Relaxed surfaces of Y2V2O7 (Fd-3m)

Miller indices refer to the conventional cell with roughly a = 10.0 Å. A slab's termination, or an adsorbate's site, needn't be the most stable one. Unless it was free, the lattice is the bulk crystal's, which may come from another functional.

A (111) slab (28 O, 8 V and 8 Y atoms, net moment 8 μB), relaxed in r2SCAN with the first 18 atoms held:
44
Lattice="7.0684 0 0 -3.5342 6.1214 0 0 0 25.3998" pbc="T T F"
O 0.321 2.226 11.06
O 3.213 2.226 11.06
O 1.767 4.731 11.06
V 1.767 1.02 11.519
Y 5.301 1.02 11.519
V 0 4.081 11.519
V 3.534 4.081 11.519
O -1.767 3.431 11.978
O -3.213 5.936 11.978
O -0.321 5.936 11.978
O 1.767 1.391 13.421
O 0.321 3.896 13.421
O 3.213 3.896 13.421
O 5.301 1.02 13.683
Y 0 0 14.405
Y 3.534 0 14.405
Y -1.767 3.061 14.405
V 1.767 3.061 14.405
O -1.767 3.468 7.747
O -3.181 5.918 7.747
O -0.353 5.918 7.747
O 1.767 3.061 7.945
V -1.767 5.101 8.362
Y 0.059 2.075 8.759
Y 3.475 2.075 8.759
Y 1.767 5.033 8.759
O 5.301 1.02 9.358
O 1.767 0.633 9.719
O -0.335 4.275 9.719
O 3.87 4.275 9.719
O -1.767 5.101 15.34
O 0.244 2.181 15.419
O 3.29 2.181 15.419
O 1.767 4.82 15.419
O 3.851 0.183 17.145
O 6.752 0.183 17.145
O 5.301 2.695 17.145
V 0.084 2.089 17.199
V 3.451 2.089 17.199
V 1.767 5.005 17.199
Y -1.767 5.101 17.493
O 1.767 1.462 17.836
O 0.382 3.86 17.836
O 3.152 3.86 17.836

A (111) slab (28 O, 8 V and 8 Y atoms, net moment 8 μB), relaxed in r2SCAN with the first 22 atoms held:
44
Lattice="7.0684 0 0 -3.5342 6.1214 0 0 0 25.3998" pbc="T T F"
O 1.767 1.462 6.314
O 0.382 3.86 6.314
O 3.152 3.86 6.314
Y -1.767 5.101 6.657
O 3.851 0.183 7.005
O 6.752 0.183 7.005
V 0.084 2.089 6.951
V 3.451 2.089 6.951
O 5.301 2.695 7.005
V 1.767 5.005 6.951
O 0.244 2.181 8.73
O 3.29 2.181 8.73
O 1.767 4.82 8.73
O -1.767 5.101 8.809
Y 0 0 9.745
Y 3.534 0 9.745
Y -1.767 3.061 9.745
V 1.767 3.061 9.745
O 5.301 1.02 10.467
O 1.767 1.391 10.728
O 0.321 3.896 10.728
O 3.213 3.896 10.728
O -1.767 3.435 12.091
O -3.21 5.934 12.091
O -0.324 5.934 12.091
Y 5.301 1.02 12.639
V 1.767 0.975 12.673
V -0.04 4.104 12.673
V 3.574 4.104 12.673
O 0.287 2.206 13.08
O 3.247 2.206 13.08
O 1.767 4.77 13.08
O 1.767 0.621 14.456
O -0.346 4.281 14.456
O 3.88 4.281 14.456
O 5.301 1.02 14.816
Y 0.058 2.074 15.391
Y 3.476 2.074 15.391
Y 1.767 5.034 15.391
V -1.767 5.101 15.832
O 1.767 3.061 16.201
O -1.767 3.467 16.43
O -3.183 5.918 16.43
O -0.351 5.918 16.43

A (111) slab with OH added as an adsorbate (1 H, 29 O, 8 V and 8 Y atoms, net moment 7 μB), relaxed in r2SCAN with the first 22 atoms held:
46
Lattice="7.0684 0 0 -3.5342 6.1214 0 0 0 25.3998" pbc="T T F"
O -1.767 3.468 6.497
O -3.181 5.918 6.497
O -0.353 5.918 6.497
O 1.767 3.061 6.695
V -1.767 5.101 7.112
Y 0.059 2.075 7.509
Y 3.475 2.075 7.509
Y 1.767 5.033 7.509
O 5.301 1.02 8.108
O 1.767 0.633 8.469
O -0.335 4.275 8.469
O 3.87 4.275 8.469
O 0.321 2.226 9.81
O 3.213 2.226 9.81
O 1.767 4.731 9.81
V 1.767 1.02 10.269
Y 5.301 1.02 10.269
V 0 4.081 10.269
V 3.534 4.081 10.269
O -1.767 3.431 10.728
O -3.213 5.936 10.728
O -0.321 5.936 10.728
O 1.767 1.356 12.234
O 0.289 3.906 12.217
O 3.245 3.906 12.217
O 5.301 1.014 12.466
V 1.767 3.034 13.137
Y -1.767 3.121 13.05
Y -3.487 6.076 13.077
Y -0.047 6.076 13.077
O -1.767 5.09 14.066
O 0.204 2.167 14.177
O 3.331 2.167 14.177
O 1.767 4.842 14.153
V 0.058 2.062 15.931
V 3.477 2.062 15.931
V 1.767 5.034 15.911
O 3.934 0.212 16.003
O 6.668 0.212 16.003
O 5.301 2.581 16.066
O 1.767 1.493 16.448
O 0.435 3.828 16.431
O 3.099 3.828 16.431
Y -1.767 5.074 16.513
O -1.767 5.096 18.516
H -1.767 5.123 19.469

A (111) slab (28 O, 8 V and 8 Y atoms, net moment 8 μB), relaxed in r2SCAN with the first 22 atoms held:
44
Lattice="7.0684 0 0 -3.5342 6.1214 0 0 0 25.3998" pbc="T T F"
O -1.767 3.468 6.497
O -3.181 5.918 6.497
O -0.353 5.918 6.497
O 1.767 3.061 6.695
V -1.767 5.101 7.112
Y 0.059 2.075 7.509
Y 3.475 2.075 7.509
Y 1.767 5.033 7.509
O 5.301 1.02 8.108
O 1.767 0.633 8.469
O -0.335 4.275 8.469
O 3.87 4.275 8.469
O 0.321 2.226 9.81
O 3.213 2.226 9.81
O 1.767 4.731 9.81
V 1.767 1.02 10.269
Y 5.301 1.02 10.269
V 0 4.081 10.269
V 3.534 4.081 10.269
O -1.767 3.431 10.728
O -3.213 5.936 10.728
O -0.321 5.936 10.728
O 1.767 1.337 12.25
O 0.268 3.92 12.234
O 3.266 3.92 12.234
O 5.301 1.012 12.469
Y -1.767 3.111 13.032
Y -3.493 6.083 13.056
Y -0.041 6.083 13.056
V 1.767 3.042 13.161
O -1.767 5.088 14.115
O 0.199 2.166 14.203
O 3.335 2.166 14.203
O 1.767 4.837 14.185
V 1.767 5.011 15.946
O 3.869 0.181 16.049
O 6.734 0.181 16.049
V 0.068 2.073 15.96
V 3.467 2.073 15.96
O 5.301 2.643 16.107
Y -1.767 5.091 16.276
O 1.767 1.45 16.556
O 0.388 3.846 16.552
O 3.146 3.846 16.552

A (111) slab with O2H added as an adsorbate (1 H, 30 O, 8 V and 8 Y atoms, net moment 7 μB), relaxed in r2SCAN with the first 22 atoms held:
47
Lattice="7.0684 0 0 -3.5342 6.1214 0 0 0 25.3998" pbc="T T F"
O -1.767 3.468 6.497
O -3.181 5.918 6.497
O -0.353 5.918 6.497
O 1.767 3.061 6.695
V -1.767 5.101 7.112
Y 0.059 2.075 7.509
Y 3.475 2.075 7.509
Y 1.767 5.033 7.509
O 5.301 1.02 8.108
O 1.767 0.633 8.469
O -0.335 4.275 8.469
O 3.87 4.275 8.469
O 0.321 2.226 9.81
O 3.213 2.226 9.81
O 1.767 4.731 9.81
V 1.767 1.02 10.269
Y 5.301 1.02 10.269
V 0 4.081 10.269
V 3.534 4.081 10.269
O -1.767 3.431 10.728
O -3.213 5.936 10.728
O -0.321 5.936 10.728
O 0.292 3.912 12.173
O 1.777 1.341 12.253
O 3.252 3.914 12.261
O 5.308 1.02 12.479
Y -1.733 3.138 13.031
Y -0.051 6.066 13.016
V 1.788 3.03 13.124
Y -3.5 6.121 13.228
O -1.727 5.091 14.099
O 3.359 2.139 14.228
O 0.245 2.252 14.166
O 1.699 4.798 14.152
O 6.627 0.25 15.708
V 3.55 2.065 15.947
V 1.802 5.02 15.895
V 0.094 2.047 15.961
O 3.995 0.258 16.156
O 5.346 2.621 16.187
O 0.444 3.915 16.393
O 3.081 3.897 16.392
O 1.728 1.518 16.497
Y -1.622 5.084 16.51
O -2.476 5.071 18.452
O -1.111 5.548 18.737
H 2.265 0.335 19.026

A (111) slab with OH added as an adsorbate (1 H, 29 O, 8 V and 8 Y atoms, net moment 7 μB), relaxed in r2SCAN with the first 22 atoms held:
46
Lattice="7.0684 0 0 -3.5342 6.1214 0 0 0 25.3998" pbc="T T F"
O -1.767 3.468 6.497
O -3.181 5.918 6.497
O -0.353 5.918 6.497
O 1.767 3.061 6.695
V -1.767 5.101 7.112
Y 0.059 2.075 7.509
Y 3.475 2.075 7.509
Y 1.767 5.033 7.509
O 5.301 1.02 8.108
O 1.767 0.633 8.469
O -0.335 4.275 8.469
O 3.87 4.275 8.469
O 0.321 2.226 9.81
O 3.213 2.226 9.81
O 1.767 4.731 9.81
V 1.767 1.02 10.269
Y 5.301 1.02 10.269
V 0 4.081 10.269
V 3.534 4.081 10.269
O -1.767 3.431 10.728
O -3.213 5.936 10.728
O -0.321 5.936 10.728
O 0.293 3.913 12.175
O 1.781 1.345 12.252
O 3.25 3.909 12.257
O 5.306 1.019 12.475
Y -1.735 3.137 13.029
Y -0.051 6.065 13.015
V 1.786 3.033 13.13
Y -3.498 6.116 13.209
O -1.731 5.091 14.088
O 3.363 2.143 14.24
O 0.232 2.241 14.16
O 1.713 4.806 14.155
O 6.616 0.253 15.746
V 1.803 5.023 15.905
V 0.088 2.053 15.955
V 3.543 2.057 15.96
O 3.973 0.249 16.184
O 5.336 2.612 16.202
O 0.431 3.911 16.365
O 3.087 3.907 16.428
O 1.716 1.535 16.467
Y -1.64 5.061 16.522
O -1.822 5.142 18.518
H -1.942 5.188 19.462

A (111) slab (28 O, 8 V and 8 Y atoms, net moment 8 μB), relaxed in r2SCAN with the first 22 atoms held:
44
Lattice="7.0684 0 0 -3.5342 6.1214 0 0 0 25.3998" pbc="T T F"
O -1.767 3.468 6.497
O -3.181 5.918 6.497
O -0.353 5.918 6.497
O 1.767 3.061 6.695
V -1.767 5.101 7.112
Y 0.059 2.075 7.509
Y 3.475 2.075 7.509
Y 1.767 5.033 7.509
O 5.301 1.02 8.108
O 1.767 0.633 8.469
O -0.335 4.275 8.469
O 3.87 4.275 8.469
O 0.321 2.226 9.81
O 3.213 2.226 9.81
O 1.767 4.731 9.81
V 1.767 1.02 10.269
Y 5.301 1.02 10.269
V 0 4.081 10.269
V 3.534 4.081 10.269
O -1.767 3.431 10.728
O -3.213 5.936 10.728
O -0.321 5.936 10.728
O 0.283 3.916 12.176
O 1.773 1.333 12.274
O 3.26 3.925 12.286
O 5.313 1.018 12.478
Y -1.738 3.126 12.999
Y -0.042 6.074 12.993
V 1.781 3.034 13.158
Y 0.017 0.013 13.269
O -1.697 5.065 14.125
O 0.224 2.272 14.192
O 1.671 4.829 14.174
O 3.351 2.141 14.268
O 6.763 0.179 15.673
V 1.782 5.035 15.921
V 0.091 2.074 16.002
V 3.499 2.082 16.003
O 3.891 0.213 16.217
O 5.337 2.596 16.231
Y -1.677 5.055 16.276
O 0.391 3.893 16.501
O 1.711 1.477 16.601
O 3.17 3.908 16.562
